Relaxed structures: Pm-3m TbMg(111) on P63/mmc Ti3SiC2(0001)

1 cell of TbMg(111) on 3 of Ti3SiC2(0001), with [1-10] along [1-100]; the film is strained by −0.9% and −0.9% in the plane and +0.4% along its normal. The learned potential PET-MAD placed the film on the substrate, for up to three pairs of terminations. DFT then relaxed up to 6 Å on each side of the interface, with the rest of the substrate held and the rest of the film rigid, and the same atoms of each slab alone.

The interface (12 C, 6 Mg, 6 Si, 6 Tb and 18 Ti atoms), relaxed in r2SCAN+rVV10:
48
Lattice="0 5.3107 0 -4.5992 -2.6554 0 0 0 43.2" pbc="T T F"
Ti -3.068 -1.77 7.402
Ti -1.535 0.885 7.402
Ti -0.002 3.54 7.402
C -3.067 1.769 8.447
C -0.001 1.769 8.447
C -1.534 4.424 8.447
Ti -3.068 0 9.76
Ti -0.002 0 9.76
Ti -1.535 2.656 9.76
C -1.533 0.884 11.037
C -3.066 3.539 11.037
C 0 3.539 11.037
Ti -1.533 -0.885 12.136
Ti -3.066 1.77 12.136
Ti 0 1.77 12.136
Si -3.066 0 14.16
Si 0 0 14.16
Si -1.533 2.655 14.16
Ti -1.533 -0.885 16.183
Ti -3.066 1.77 16.183
Ti 0 1.77 16.183
C -3.066 -1.77 17.292
C -1.533 0.885 17.292
C 0 3.541 17.292
Ti -3.055 0.008 18.563
Ti -4.596 2.648 18.57
Ti -1.534 2.662 18.559
C -4.592 -0.867 19.814
C -3.071 1.758 19.878
C -1.512 4.423 19.865
Ti -3.063 -1.754 20.909
Ti -1.5 0.93 20.944
Ti -0.009 3.467 20.981
Si -4.426 -1.138 23.081
Si -2.281 -0.116 23.103
Si -1.942 2.754 23.06
Tb -4.362 1.564 24.228
Mg -1.326 1.462 25.378
Tb -2.862 -1.213 25.923
Mg -4.401 1.391 27.373
Tb -1.323 1.401 28.43
Mg -2.857 -1.261 29.52
Tb -4.39 1.394 30.617
Mg -1.321 1.395 31.642
Tb -2.857 -1.261 32.815
Mg -4.389 1.394 34.04
Tb -1.325 1.393 34.834
Mg -2.859 -1.262 35.874

The strained slab of Pm-3m TbMg(111) alone (6 Mg and 6 Tb atoms), relaxed in r2SCAN+rVV10:
12
Lattice="0 5.3107 0 -4.5992 -2.6554 0 0 0 25.6" pbc="T T F"
Tb -4.304 1.459 6.953
Mg -1.244 1.448 7.97
Tb -2.775 -1.203 9.004
Mg -4.305 1.458 10.146
Tb -1.244 1.451 11.225
Mg -2.779 -1.207 12.322
Tb -4.312 1.448 13.419
Mg -1.242 1.449 14.444
Tb -2.779 -1.207 15.617
Mg -4.311 1.448 16.842
Tb -1.246 1.447 17.636
Mg -2.781 -1.208 18.676

The interface (12 C, 6 Mg, 6 Si, 6 Tb and 18 Ti atoms), relaxed in r2SCAN+rVV10:
48
Lattice="0 5.3107 0 -4.5992 -2.6554 0 0 0 43.2" pbc="T T F"
Ti -3.068 -1.77 7.245
Ti -1.535 0.885 7.245
Ti -0.002 3.54 7.245
C -3.067 1.769 8.29
C -0.001 1.769 8.29
C -1.534 4.424 8.29
Ti -3.068 0 9.603
Ti -0.002 0 9.603
Ti -1.535 2.656 9.603
C -1.533 0.884 10.88
C -3.066 3.539 10.88
C 0 3.539 10.88
Ti -1.533 -0.885 11.978
Ti -3.066 1.77 11.978
Ti 0 1.77 11.978
Si -3.066 0 14.002
Si 0 0 14.002
Si -1.533 2.655 14.002
Ti -1.533 -0.885 16.026
Ti -3.066 1.77 16.026
Ti 0 1.77 16.026
C -3.066 -1.77 17.135
C -1.533 0.885 17.135
C 0 3.541 17.135
Ti -3.072 -0.001 18.408
Ti -4.598 2.649 18.409
Ti -1.53 2.659 18.407
C -4.596 -0.862 19.69
C -3.093 1.759 19.693
C -1.513 4.406 19.692
Ti -1.537 0.884 20.721
Ti -3.065 3.539 20.79
Ti -0.006 3.533 20.854
Si -2.392 -0.35 22.907
Si -0.046 0.771 22.89
Si -2.099 2.285 22.894
Mg -4.568 0.913 24.216
Tb -1.517 0.9 25.405
Mg -3.051 -1.756 25.798
Tb -4.588 0.898 27.506
Mg -1.529 0.887 28.654
Tb -3.061 3.542 29.611
Mg -4.594 0.887 30.708
Tb -1.532 0.887 31.785
Mg -3.062 -1.767 32.898
Tb -4.593 0.888 34.042
Mg -1.523 0.887 35.061
Tb -3.061 3.542 36.081

The strained slab of Pm-3m TbMg(111) alone (6 Mg and 6 Tb atoms), relaxed in r2SCAN+rVV10:
12
Lattice="0 5.3107 0 -4.5992 -2.6554 0 0 0 25.6" pbc="T T F"
Mg -0.016 3.55 6.909
Tb -1.55 0.893 8.027
Mg -3.086 -1.766 8.764
Tb -0.02 3.546 10.016
Mg -1.55 0.898 11.171
Tb -3.084 -1.756 12.195
Mg -0.017 3.555 13.293
Tb -1.554 0.899 14.37
Mg -3.084 -1.754 15.483
Tb -0.016 3.556 16.627
Mg -1.546 0.9 17.646
Tb -3.083 -1.756 18.666
